Relaxed point defects in ThF3Br (Pnma)

Each is one defect in a periodic cell, named by the atoms that it adds and removes. Nearby atoms may have rearranged, and its site needn't be the most stable one. Unless it was free, the lattice is the bulk crystal's, which may come from another functional.

O in place of one F atom (Br16F47OTh16, charge +1), relaxed in r2SCAN+rVV10:
80
Lattice="-8.3417 -8.0306 0 8.3417 -8.0306 0 0 -8.0306 10.1911" pbc="T T T"
Br -2.717 -13.053 0.01
Br 2.854 -2.876 0.042
Br 5.594 -9.014 0.059
Br -2.6 -8.867 0.235
O -1.1 -7.807 0.44
F -0.349 -11.074 0.692
F -0.186 -2.997 0.745
F -0.271 -15.029 0.763
Th 0.956 -9.111 1.448
Th 1.085 -13.044 1.557
Th -7.272 -8.964 1.623
Th 1.123 -4.907 1.666
F -2.869 -15.04 2.433
F -5.04 -13.075 2.402
F 3.255 -13.051 2.443
F 5.405 -11.05 2.41
F -2.945 -11.019 2.432
F 3.157 -9.003 2.401
F -5.065 -8.968 2.459
F -2.929 -7.02 2.467
F 0.828 -7.034 2.454
F -0.948 -4.967 2.618
F -0.945 -17.057 2.686
F 1.268 -15.01 2.737
F -0.901 -13.037 2.691
F 1.228 -11.044 2.661
F -0.966 -9.158 2.723
F -7.028 -10.957 2.754
Th 5.165 -9.038 3.49
Th -3.056 -13.029 3.552
Th 5.234 -13.04 3.574
Th -3.108 -9.026 3.644
F -4.453 -15.056 4.337
F 3.901 -15.036 4.441
F -4.452 -11.023 4.4
F 3.89 -11.043 4.387
Br -6.886 -13.078 4.956
Br 1.487 -17.037 5.094
Br -1.442 -15.065 5.148
Br 1.48 -13.014 5.112
Br 6.885 -11.009 5.132
Br 1.441 -9.053 5.067
Br -1.437 -7.022 5.131
Br -1.45 -11.044 5.151
F -3.885 -13.054 5.794
F 4.44 -9.019 5.778
F 4.484 -13.021 5.86
F -3.852 -9.028 5.879
Th -5.277 -15.064 6.582
Th 3.148 -15.039 6.689
Th -5.187 -11.035 6.656
Th 3.133 -11.029 6.675
F 0.951 -19.173 7.395
F 0.952 -15.039 7.481
F 7.106 -13.099 7.464
F -1.115 -12.932 7.466
F -1.247 -9.035 7.543
F 0.918 -7.026 7.505
F -1.389 -17.084 7.56
F 0.974 -11.038 7.64
F -3.297 -15.052 7.744
F -5.463 -13.065 7.714
F 2.924 -17.069 7.791
F 5.121 -15.066 7.809
F 2.948 -13.027 7.824
F -3.216 -11.022 7.784
F 2.948 -9.005 7.773
F -3.234 -19.005 7.861
Th -1.086 -14.985 8.425
Th -0.987 -19.143 8.537
Th 7.297 -15.065 8.67
Th -1.053 -10.997 8.701
F 0.387 -17.317 9.301
F 0.293 -21.094 9.449
F 0.274 -9.004 9.529
F 0.205 -13.212 9.679
Br -2.741 -13.04 10.135
Br 2.725 -19.121 10.155
Br -5.623 -15.052 10.175
Br 2.559 -15.062 10.167

O in place of one F atom (Br16F47OTh16, atomic moments summing to 0.8 μB), loosely relaxed in r2SCAN+rVV10:
80
Lattice="-8.3417 -8.0306 0 8.3417 -8.0306 0 0 -8.0306 10.1911" pbc="T T T"
Br -2.785 -13.089 0.035
Br 5.544 -8.992 0.037
Br -2.671 -9.018 0.083
Br -2.675 -5.044 0.081
O 0.026 -7.031 0.572
F -0.32 -15.058 0.717
F -0.333 -11.054 0.698
F -0.34 -3.001 0.707
Th 0.985 -8.995 1.52
Th 0.987 -5.068 1.528
Th 1.031 -13.039 1.581
Th -7.311 -9.055 1.587
F -2.992 -15.059 2.409
F 3.223 -13.049 2.432
F -2.944 -11.049 2.42
F 5.4 -11.041 2.421
F -5.118 -9.042 2.435
F 3.209 -9.034 2.393
F -2.925 -7.03 2.431
F 3.212 -5.029 2.392
F -0.987 -17.067 2.65
F 1.211 -15.061 2.687
F -0.983 -13.052 2.651
F -7.146 -11.059 2.671
F 1.194 -11.034 2.666
F -0.941 -9.021 2.721
F 1.364 -7.032 2.701
F -0.944 -5.037 2.718
Th -3.166 -13.057 3.547
Th 5.212 -13.046 3.547
Th -3.128 -9.044 3.548
Th 5.172 -9.031 3.546
F -4.474 -15.06 4.403
F 3.87 -15.06 4.365
F -4.475 -11.049 4.386
F 3.866 -11.043 4.386
Br 1.44 -17.068 5.073
Br -1.479 -15.061 5.099
Br -6.879 -13.063 5.093
Br 1.441 -13.056 5.073
Br -1.474 -11.053 5.127
Br 6.866 -11.037 5.127
Br 1.462 -9.03 5.092
Br -1.472 -7.03 5.137
F 4.448 -13.052 5.809
F -3.888 -13.048 5.83
F -3.893 -9.037 5.807
F 4.454 -9.042 5.827
Th 3.13 -15.062 6.616
Th -5.194 -15.063 6.688
Th -5.238 -11.056 6.656
Th 3.101 -11.033 6.659
F 0.918 -19.105 7.498
F -1.287 -17.06 7.529
F 0.99 -15.06 7.548
F -1.277 -13.058 7.532
F 7.065 -13.057 7.519
F 0.917 -11.017 7.503
F -1.279 -9.034 7.524
F 0.94 -7.031 7.535
F -3.259 -19.067 7.799
F 2.922 -17.068 7.764
F -3.236 -15.059 7.813
F 5.103 -15.06 7.771
F -5.412 -13.052 7.8
F 2.921 -13.054 7.765
F -3.258 -11.052 7.802
F 2.934 -9.04 7.803
Th -1.064 -19.065 8.611
Th 7.303 -15.061 8.633
Th -1.061 -11.053 8.619
Th -0.993 -15.061 8.699
F 0.336 -17.17 9.387
F 0.335 -12.949 9.398
F 0.233 -21.085 9.492
F 0.227 -9.038 9.499
Br 2.848 -15.066 10.1
Br 2.705 -19.093 10.166
Br -5.648 -15.063 10.189
Br 2.704 -11.031 10.172
